Relaxed structures from a DFT study of the reaction Ge-H* + SiMe3(NMe2) → Ge-NMe2* + SiHMe3 (ligand's swap with surface hydrogen) on Ge(100)-(2×1), with one H on each dimer atom

They can include metastable forms and reference structures, such as a clean host or a free molecule. Learned potentials proposed many of the starting structures, and made any amorphous part.

A slab (C5Ge56H39NSi), relaxed in r2SCAN+rVV10 with the first 32 atoms held:
102
Lattice="11.3135 0 0 0 11.3135 0 0 0 30" pbc="T T F"
H 3.677 0.849 6.007
H 9.331 0.846 6
H 4.808 1.98 6.007
H 10.467 1.982 6
H 0.846 3.674 6
H 6.505 3.677 6.007
H 1.982 4.811 6
H 7.637 4.808 6.007
H 3.674 6.503 6
H 9.334 6.505 6.007
H 4.811 7.639 6
H 10.465 7.637 6.007
H 0.849 9.334 6.007
H 6.503 9.331 6
H 1.98 10.465 6.007
H 7.639 10.467 6
Ge 2.828 0 6.937
Ge 8.485 0 6.937
Ge 0 2.828 6.937
Ge 5.657 2.828 6.937
Ge 2.828 5.657 6.937
Ge 8.485 5.657 6.937
Ge 0 8.485 6.937
Ge 5.657 8.485 6.937
Ge 1.414 1.414 8.352
Ge 7.071 1.414 8.352
Ge 4.243 4.243 8.352
Ge 9.899 4.243 8.352
Ge 1.414 7.071 8.352
Ge 7.071 7.071 8.352
Ge 4.243 9.899 8.352
Ge 9.899 9.899 8.352
Ge 11.291 0.022 9.758
Ge 8.508 2.805 9.755
Ge 2.807 2.85 9.759
Ge 0.021 5.636 9.758
Ge 5.635 5.678 9.758
Ge 2.851 8.463 9.756
Ge 8.463 8.508 9.759
Ge 5.679 11.291 9.757
Ge 4.245 1.413 11.084
Ge 7.071 4.238 11.08
Ge 9.9 7.071 11.085
Ge 1.416 9.899 11.081
Ge 9.897 1.415 11.253
Ge 1.413 4.244 11.253
Ge 4.242 7.072 11.252
Ge 7.071 9.902 11.255
Ge 5.661 2.825 12.447
Ge 8.483 5.652 12.44
Ge 0.004 8.486 12.444
Ge 2.83 11.311 12.443
Ge 8.487 0.001 12.717
Ge 11.311 2.83 12.712
Ge 2.827 5.659 12.712
Ge 5.656 8.485 12.712
Ge 1.493 1.33 13.995
Ge 6.992 1.497 14.013
Ge 4.325 4.162 13.996
Ge 9.816 4.327 14.003
Ge 7.156 6.99 13.993
Ge 1.332 7.154 14.005
Ge 9.981 9.811 13.999
Ge 4.159 9.98 14.005
Ge 5.117 0.538 15.258
Ge 3.353 2.302 15.252
Ge 7.953 3.368 15.267
Ge 6.185 5.131 15.255
Ge 10.774 6.196 15.258
Ge 9.008 7.957 15.257
Ge 2.295 9.018 15.267
Ge 0.529 10.784 15.258
H 5.471 0.174 16.71
H 2.978 2.676 16.697
H 8.331 3.001 16.713
H 5.797 5.503 16.698
H 11.153 5.818 16.702
H 8.623 8.349 16.696
H 2.673 8.644 16.712
H 0.161 11.176 16.698
H 8.617 10.933 16.955
H 6.188 8.158 17.375
C 8.53 11.238 18.002
H 7.55 0.389 18.135
H 7.877 6.497 18.116
H 10.792 8.748 18.097
H 6.209 9.77 18.101
H 9.279 0.702 18.183
C 6.397 8.715 18.302
N 7.763 8.505 18.727
C 8.044 7.116 19.011
H 5.672 8.378 19.056
C 10.579 9.207 19.066
Si 8.812 9.81 19.179
H 11.264 10.05 19.189
H 9.081 6.98 19.317
H 7.396 6.718 19.806
H 10.823 8.479 19.844
C 8.489 10.419 20.922
H 7.458 10.764 21.032
H 9.145 11.253 21.184
H 8.652 9.626 21.656

A slab (C5Ge56H39NSi), relaxed in r2SCAN+rVV10 with the first 32 atoms held:
102
Lattice="11.3135 0 0 0 11.3135 0 0 0 30" pbc="T T F"
H 3.677 0.848 6.007
H 9.331 0.846 6
H 4.808 1.98 6.007
H 10.467 1.982 6
H 0.846 3.674 6
H 6.505 3.677 6.007
H 1.982 4.811 6
H 7.637 4.808 6.007
H 3.674 6.503 6
H 9.334 6.505 6.007
H 4.811 7.639 6
H 10.465 7.637 6.007
H 0.848 9.334 6.007
H 6.503 9.331 6
H 1.98 10.465 6.007
H 7.639 10.467 6
Ge 2.828 0 6.937
Ge 8.485 0 6.937
Ge 0 2.828 6.937
Ge 5.657 2.828 6.937
Ge 2.828 5.657 6.937
Ge 8.485 5.657 6.937
Ge 0 8.485 6.937
Ge 5.657 8.485 6.937
Ge 1.414 1.414 8.352
Ge 7.071 1.414 8.352
Ge 4.243 4.243 8.352
Ge 9.899 4.243 8.352
Ge 1.414 7.071 8.352
Ge 7.071 7.071 8.352
Ge 4.243 9.899 8.352
Ge 9.899 9.899 8.352
Ge 11.291 0.022 9.758
Ge 8.507 2.806 9.756
Ge 2.806 2.85 9.759
Ge 0.021 5.636 9.758
Ge 5.635 5.68 9.758
Ge 2.852 8.463 9.756
Ge 8.462 8.507 9.76
Ge 5.679 11.291 9.758
Ge 4.243 1.412 11.083
Ge 7.072 4.242 11.081
Ge 9.899 7.071 11.085
Ge 1.418 9.9 11.08
Ge 9.897 1.415 11.252
Ge 1.412 4.244 11.253
Ge 4.242 7.074 11.254
Ge 7.069 9.9 11.256
Ge 5.658 2.827 12.441
Ge 8.483 5.655 12.445
Ge 0.004 8.488 12.44
Ge 2.83 11.311 12.446
Ge 8.484 0.001 12.713
Ge 11.31 2.83 12.711
Ge 2.826 5.661 12.71
Ge 5.656 8.485 12.718
Ge 1.493 1.332 13.995
Ge 6.989 1.499 14.004
Ge 4.326 4.164 13.991
Ge 9.816 4.326 14.004
Ge 7.159 6.991 14.002
Ge 1.331 7.156 14.002
Ge 9.98 9.814 13.993
Ge 4.158 9.98 14.012
Ge 3.352 2.307 15.249
Ge 5.116 0.544 15.255
Ge 7.951 3.363 15.263
Ge 6.185 5.127 15.256
Ge 10.777 6.196 15.257
Ge 9.017 7.962 15.261
Ge 2.29 9.018 15.266
Ge 0.526 10.785 15.255
H 5.477 0.194 16.709
H 2.978 2.683 16.694
H 8.328 2.983 16.708
H 5.789 5.49 16.696
H 11.157 5.818 16.701
H 8.631 8.345 16.702
H 2.657 8.641 16.712
H 0.15 11.171 16.698
H 6.053 8.378 16.888
H 8.81 10.769 17.418
C 5.703 8.438 17.922
H 8.19 6.171 18.104
H 4.926 7.678 18.054
H 5.223 9.41 18.057
H 7.17 10.751 18.077
H 10.435 9.088 18.216
C 8.215 10.561 18.321
N 8.406 9.195 18.756
H 6.847 5.694 19.143
C 7.693 6.38 19.055
C 9.784 8.911 19.086
H 8.523 11.286 19.088
Si 7.084 8.147 19.152
H 9.907 7.869 19.383
H 8.39 6.136 19.86
H 10.154 9.547 19.903
C 6.402 8.453 20.87
H 6.048 9.482 20.976
H 5.559 7.791 21.087
H 7.161 8.285 21.637

A slab (C2Ge56H29N), relaxed in r2SCAN+rVV10 with the first 32 atoms held:
88
Lattice="11.3135 0 0 0 11.3135 0 0 0 30" pbc="T T F"
H 3.677 0.849 6.007
H 9.331 0.846 6
H 4.808 1.98 6.007
H 10.467 1.982 6
H 0.846 3.674 6
H 6.505 3.677 6.007
H 1.982 4.811 6
H 7.637 4.808 6.007
H 3.674 6.503 6
H 9.334 6.505 6.007
H 4.811 7.639 6
H 10.465 7.637 6.007
H 0.849 9.334 6.007
H 6.503 9.331 6
H 1.98 10.465 6.007
H 7.639 10.467 6
Ge 2.828 0 6.937
Ge 8.485 0 6.937
Ge 0 2.828 6.937
Ge 5.657 2.828 6.937
Ge 2.828 5.657 6.937
Ge 8.485 5.657 6.937
Ge 0 8.485 6.937
Ge 5.657 8.485 6.937
Ge 1.414 1.414 8.352
Ge 7.071 1.414 8.352
Ge 4.243 4.243 8.352
Ge 9.899 4.243 8.352
Ge 1.414 7.071 8.352
Ge 7.071 7.071 8.352
Ge 4.243 9.899 8.352
Ge 9.899 9.899 8.352
Ge 11.291 0.02 9.758
Ge 8.507 2.806 9.754
Ge 2.807 2.85 9.758
Ge 0.022 5.636 9.758
Ge 5.635 5.679 9.757
Ge 2.847 8.464 9.758
Ge 8.463 8.508 9.759
Ge 5.68 11.291 9.758
Ge 4.245 1.413 11.083
Ge 7.071 4.239 11.08
Ge 9.901 7.073 11.086
Ge 1.407 9.894 11.089
Ge 9.896 1.412 11.248
Ge 1.415 4.244 11.253
Ge 4.243 7.074 11.25
Ge 7.074 9.903 11.256
Ge 5.658 2.827 12.447
Ge 8.488 5.651 12.438
Ge 2.83 11.31 12.441
Ge 11.301 8.49 12.463
Ge 8.491 0 12.719
Ge 11.312 2.821 12.702
Ge 2.833 5.66 12.71
Ge 5.658 8.487 12.711
Ge 1.498 1.332 13.989
Ge 6.988 1.494 14.008
Ge 4.328 4.165 13.999
Ge 9.816 4.31 13.993
Ge 7.148 6.977 13.991
Ge 1.338 7.152 14.002
Ge 9.963 9.815 14.035
Ge 4.16 9.982 14.006
Ge 3.349 2.308 15.249
Ge 5.111 0.544 15.262
Ge 7.953 3.36 15.265
Ge 6.188 5.125 15.265
Ge 10.811 6.148 15.257
Ge 9.021 7.886 15.275
Ge 2.295 9.018 15.265
Ge 0.534 10.791 15.257
H 6.553 8.849 16.417
H 5.459 0.184 16.716
H 2.969 2.68 16.693
H 8.337 2.984 16.707
H 5.808 5.512 16.704
H 11.19 5.752 16.695
H 2.672 8.643 16.71
H 0.189 11.195 16.701
H 7.633 10.186 16.875
N 8.467 8.219 17.016
C 7.351 9.143 17.105
H 9.887 9.588 17.846
H 10.358 7.874 17.863
C 9.515 8.558 17.966
H 6.939 9.13 18.12
H 9.126 8.461 18.986

A slab (C2Ge56H29N), relaxed in r2SCAN+rVV10 with the first 32 atoms held:
88
Lattice="11.3135 0 0 0 11.3135 0 0 0 30" pbc="T T F"
H 3.677 0.849 6.007
H 9.331 0.846 6
H 4.808 1.98 6.007
H 10.467 1.982 6
H 0.846 3.674 6
H 6.505 3.677 6.007
H 1.982 4.811 6
H 7.637 4.808 6.007
H 3.674 6.503 6
H 9.334 6.505 6.007
H 4.811 7.639 6
H 10.465 7.637 6.007
H 0.849 9.334 6.007
H 6.503 9.331 6
H 1.98 10.465 6.007
H 7.639 10.467 6
Ge 2.828 0 6.937
Ge 8.485 0 6.937
Ge 0 2.828 6.937
Ge 5.657 2.828 6.937
Ge 2.828 5.657 6.937
Ge 8.485 5.657 6.937
Ge 0 8.485 6.937
Ge 5.657 8.485 6.937
Ge 1.414 1.414 8.352
Ge 7.071 1.414 8.352
Ge 4.243 4.243 8.352
Ge 9.899 4.243 8.352
Ge 1.414 7.071 8.352
Ge 7.071 7.071 8.352
Ge 4.243 9.899 8.352
Ge 9.899 9.899 8.352
Ge 11.291 0.022 9.759
Ge 8.506 2.81 9.758
Ge 2.806 2.851 9.758
Ge 0.021 5.635 9.758
Ge 5.635 5.679 9.759
Ge 2.849 8.464 9.756
Ge 8.463 8.506 9.759
Ge 5.681 11.289 9.756
Ge 4.245 1.412 11.077
Ge 7.074 4.248 11.089
Ge 9.9 7.071 11.086
Ge 1.414 9.897 11.084
Ge 9.898 1.417 11.251
Ge 1.413 4.245 11.255
Ge 4.236 7.069 11.252
Ge 7.072 9.898 11.255
Ge 2.832 -0.001 12.44
Ge 5.66 2.822 12.44
Ge 0.005 8.48 12.448
Ge 8.49 5.661 12.457
Ge 8.49 0 12.711
Ge 11.311 2.832 12.713
Ge 2.825 5.658 12.719
Ge 5.647 8.484 12.708
Ge 1.504 1.337 13.991
Ge 6.991 1.491 14
Ge 4.324 4.15 13.992
Ge 9.823 4.33 14.016
Ge 7.132 6.987 14.005
Ge 1.324 7.148 14.018
Ge 9.988 9.821 13.995
Ge 4.158 9.981 14.003
Ge 5.132 0.525 15.263
Ge 3.365 2.291 15.258
Ge 7.955 3.352 15.259
Ge 6.18 5.108 15.256
Ge 10.766 6.199 15.283
Ge 8.973 7.991 15.268
Ge 2.292 9.022 15.263
Ge 0.534 10.797 15.25
H 5.509 0.143 16.706
H 2.984 2.672 16.699
H 8.323 2.972 16.704
H 5.782 5.468 16.698
H 11.173 5.795 16.714
H 2.672 8.654 16.71
H 0.162 11.2 16.688
H 6.423 8.185 16.753
N 8.466 8.641 16.932
C 7.21 8.205 17.51
H 10.458 9.052 17.46
C 9.522 8.736 17.924
H 7.265 7.208 17.976
H 6.904 8.918 18.285
H 9.706 7.784 18.446
H 9.256 9.487 18.677

A slab (C2Ge56H29N), relaxed in r2SCAN+rVV10 with the first 32 atoms held:
88
Lattice="11.3135 0 0 0 11.3135 0 0 0 30" pbc="T T F"
H 3.677 0.849 6.007
H 9.331 0.846 6
H 4.808 1.98 6.007
H 10.467 1.982 6
H 0.846 3.674 6
H 6.505 3.677 6.007
H 1.982 4.811 6
H 7.637 4.808 6.007
H 3.674 6.503 6
H 9.334 6.505 6.007
H 4.811 7.639 6
H 10.465 7.637 6.007
H 0.849 9.334 6.007
H 6.503 9.331 6
H 1.98 10.465 6.007
H 7.639 10.467 6
Ge 2.828 0 6.937
Ge 8.485 0 6.937
Ge 0 2.828 6.937
Ge 5.657 2.828 6.937
Ge 2.828 5.657 6.937
Ge 8.485 5.657 6.937
Ge 0 8.485 6.937
Ge 5.657 8.485 6.937
Ge 1.414 1.414 8.352
Ge 7.071 1.414 8.352
Ge 4.243 4.243 8.352
Ge 9.899 4.243 8.352
Ge 1.414 7.071 8.352
Ge 7.071 7.071 8.352
Ge 4.243 9.899 8.352
Ge 9.899 9.899 8.352
Ge 11.291 0.022 9.759
Ge 8.507 2.808 9.756
Ge 2.806 2.851 9.758
Ge 0.022 5.636 9.758
Ge 5.635 5.679 9.758
Ge 2.847 8.464 9.758
Ge 8.463 8.507 9.759
Ge 5.681 11.289 9.756
Ge 4.245 1.412 11.078
Ge 7.073 4.244 11.084
Ge 9.898 7.07 11.086
Ge 1.409 9.896 11.088
Ge 9.901 1.419 11.25
Ge 1.413 4.243 11.254
Ge 4.241 7.072 11.251
Ge 7.071 9.898 11.256
Ge 5.657 2.826 12.44
Ge 8.49 5.652 12.449
Ge 2.834 11.309 12.44
Ge 11.308 8.482 12.458
Ge 8.485 0.009 12.708
Ge -0.001 2.83 12.715
Ge 2.827 5.659 12.711
Ge 5.657 8.48 12.713
Ge 1.506 1.333 13.99
Ge 6.988 1.499 14.002
Ge 4.321 4.154 13.992
Ge 9.823 4.329 14.014
Ge 7.151 6.982 14
Ge 1.33 7.148 14.012
Ge 9.979 9.837 14.008
Ge 4.164 9.979 14.001
Ge 5.13 0.526 15.262
Ge 3.364 2.292 15.257
Ge 7.952 3.363 15.263
Ge 6.176 5.121 15.252
Ge 10.78 6.196 15.276
Ge 8.988 7.988 15.274
Ge 2.3 9.015 15.26
Ge 0.547 10.791 15.255
H 5.509 0.15 16.705
H 2.982 2.673 16.698
H 8.322 2.985 16.709
H 5.773 5.488 16.692
H 11.181 5.792 16.707
H 2.672 8.645 16.708
H 0.194 11.193 16.697
H 8.818 10.517 16.786
N 8.37 8.476 16.955
H 7.965 6.478 17.461
C 8.805 9.727 17.539
C 8.297 7.406 17.933
H 9.806 9.674 17.997
H 8.098 10.025 18.322
H 9.261 7.21 18.427
H 7.567 7.663 18.71

A slab (C2Ge56H29N), relaxed in r2SCAN+rVV10 with the first 32 atoms held:
88
Lattice="11.3135 0 0 0 11.3135 0 0 0 30" pbc="T T F"
H 3.677 0.848 6.007
H 9.331 0.846 6
H 4.808 1.98 6.007
H 10.467 1.982 6
H 0.846 3.674 6
H 6.505 3.677 6.007
H 1.982 4.811 6
H 7.637 4.808 6.007
H 3.674 6.503 6
H 9.334 6.505 6.007
H 4.811 7.639 6
H 10.465 7.637 6.007
H 0.848 9.334 6.007
H 6.503 9.331 6
H 1.98 10.465 6.007
H 7.639 10.467 6
Ge 2.828 0 6.937
Ge 8.485 0 6.937
Ge 0 2.828 6.937
Ge 5.657 2.828 6.937
Ge 2.828 5.657 6.937
Ge 8.485 5.657 6.937
Ge 0 8.485 6.937
Ge 5.657 8.485 6.937
Ge 1.414 1.414 8.352
Ge 7.071 1.414 8.352
Ge 4.243 4.243 8.352
Ge 9.899 4.243 8.352
Ge 1.414 7.071 8.352
Ge 7.071 7.071 8.352
Ge 4.243 9.899 8.352
Ge 9.899 9.899 8.352
Ge 11.291 0.022 9.758
Ge 8.506 2.81 9.758
Ge 2.806 2.85 9.758
Ge 0.02 5.635 9.759
Ge 5.637 5.679 9.758
Ge 2.851 8.463 9.755
Ge 8.463 8.507 9.76
Ge 5.679 11.29 9.758
Ge 4.243 1.412 11.082
Ge 7.076 4.249 11.089
Ge 9.897 7.069 11.087
Ge 1.417 9.899 11.08
Ge 4.245 7.075 11.249
Ge 9.896 1.414 11.25
Ge 1.413 4.242 11.253
Ge 7.068 9.896 11.257
Ge 5.66 2.826 12.44
Ge 0.006 8.482 12.44
Ge 2.829 11.312 12.446
Ge 8.479 5.669 12.463
Ge 11.31 2.824 12.71
Ge 2.835 5.658 12.703
Ge 5.657 8.48 12.719
Ge 8.484 11.312 12.712
Ge 1.491 1.329 13.999
Ge 6.988 1.497 14.005
Ge 4.325 4.159 13.988
Ge 9.818 4.32 14.002
Ge 7.156 7.007 14.035
Ge 1.346 7.154 13.995
Ge 9.994 9.824 13.993
Ge 4.161 9.982 14.008
Ge 3.349 2.308 15.247
Ge 5.112 0.547 15.26
Ge 7.951 3.362 15.264
Ge 6.179 5.123 15.256
Ge 10.821 6.16 15.259
Ge 9.082 7.951 15.276
Ge 2.297 9.018 15.266
Ge 0.533 10.784 15.267
H 8.122 10.419 16.414
H 5.471 0.197 16.715
H 2.976 2.689 16.691
H 8.329 2.983 16.708
H 5.773 5.47 16.699
H 11.217 5.781 16.697
H 2.674 8.634 16.707
H 0.148 11.165 16.705
H 6.782 9.339 16.86
N 8.746 8.504 17.017
C 7.822 9.621 17.099
H 7.368 7.083 17.828
H 9.082 6.612 17.868
C 8.396 7.456 17.962
H 7.827 10.033 18.114
H 8.479 7.844 18.983

A slab (C2Ge56H29N), relaxed in r2SCAN+rVV10 with the first 32 atoms held:
88
Lattice="11.3135 0 0 0 11.3135 0 0 0 30" pbc="T T F"
H 3.677 0.848 6.007
H 9.331 0.846 6
H 4.808 1.98 6.007
H 10.467 1.982 6
H 0.846 3.674 6
H 6.505 3.677 6.007
H 1.982 4.811 6
H 7.637 4.808 6.007
H 3.674 6.503 6
H 9.334 6.505 6.007
H 4.811 7.639 6
H 10.465 7.637 6.007
H 0.848 9.334 6.007
H 6.503 9.331 6
H 1.98 10.465 6.007
H 7.639 10.467 6
Ge 2.828 0 6.937
Ge 8.485 0 6.937
Ge 0 2.828 6.937
Ge 5.657 2.828 6.937
Ge 2.828 5.657 6.937
Ge 8.485 5.657 6.937
Ge 0 8.485 6.937
Ge 5.657 8.485 6.937
Ge 1.414 1.414 8.352
Ge 7.071 1.414 8.352
Ge 4.243 4.243 8.352
Ge 9.899 4.243 8.352
Ge 1.414 7.071 8.352
Ge 7.071 7.071 8.352
Ge 4.243 9.899 8.352
Ge 9.899 9.899 8.352
Ge 11.291 0.02 9.758
Ge 8.507 2.806 9.755
Ge 2.807 2.85 9.758
Ge 0.022 5.636 9.759
Ge 5.635 5.679 9.758
Ge 2.847 8.464 9.758
Ge 8.463 8.508 9.76
Ge 5.68 11.291 9.758
Ge 4.244 1.414 11.082
Ge 7.07 4.239 11.081
Ge 9.901 7.073 11.087
Ge 1.407 9.894 11.089
Ge 9.895 1.412 11.248
Ge 1.415 4.244 11.253
Ge 4.243 7.074 11.25
Ge 7.074 9.903 11.257
Ge 5.657 2.827 12.447
Ge 8.488 5.65 12.441
Ge 2.83 11.31 12.44
Ge 11.301 8.49 12.463
Ge 8.49 0.001 12.719
Ge -0.001 2.821 12.703
Ge 2.834 5.66 12.71
Ge 5.657 8.487 12.712
Ge 1.497 1.331 13.989
Ge 6.987 1.495 14.008
Ge 4.327 4.164 14.001
Ge 9.817 4.31 13.995
Ge 7.146 6.977 13.992
Ge 1.338 7.152 14.002
Ge 9.963 9.815 14.034
Ge 4.159 9.983 14.005
Ge 3.349 2.306 15.249
Ge 5.111 0.542 15.262
Ge 7.952 3.36 15.265
Ge 6.187 5.124 15.267
Ge 10.811 6.15 15.257
Ge 9.019 7.889 15.275
Ge 2.294 9.019 15.265
Ge 0.534 10.79 15.257
H 6.541 8.798 16.445
H 5.46 0.18 16.716
H 2.968 2.679 16.693
H 8.335 2.984 16.707
H 5.808 5.512 16.706
H 11.189 5.758 16.697
H 2.673 8.644 16.709
H 0.187 11.195 16.7
H 7.593 10.156 16.906
N 8.477 8.212 17.021
C 7.338 9.105 17.129
H 10.4 7.94 17.823
H 9.851 9.63 17.839
C 9.529 8.583 17.954
H 6.936 9.072 18.148
H 9.169 8.456 18.981
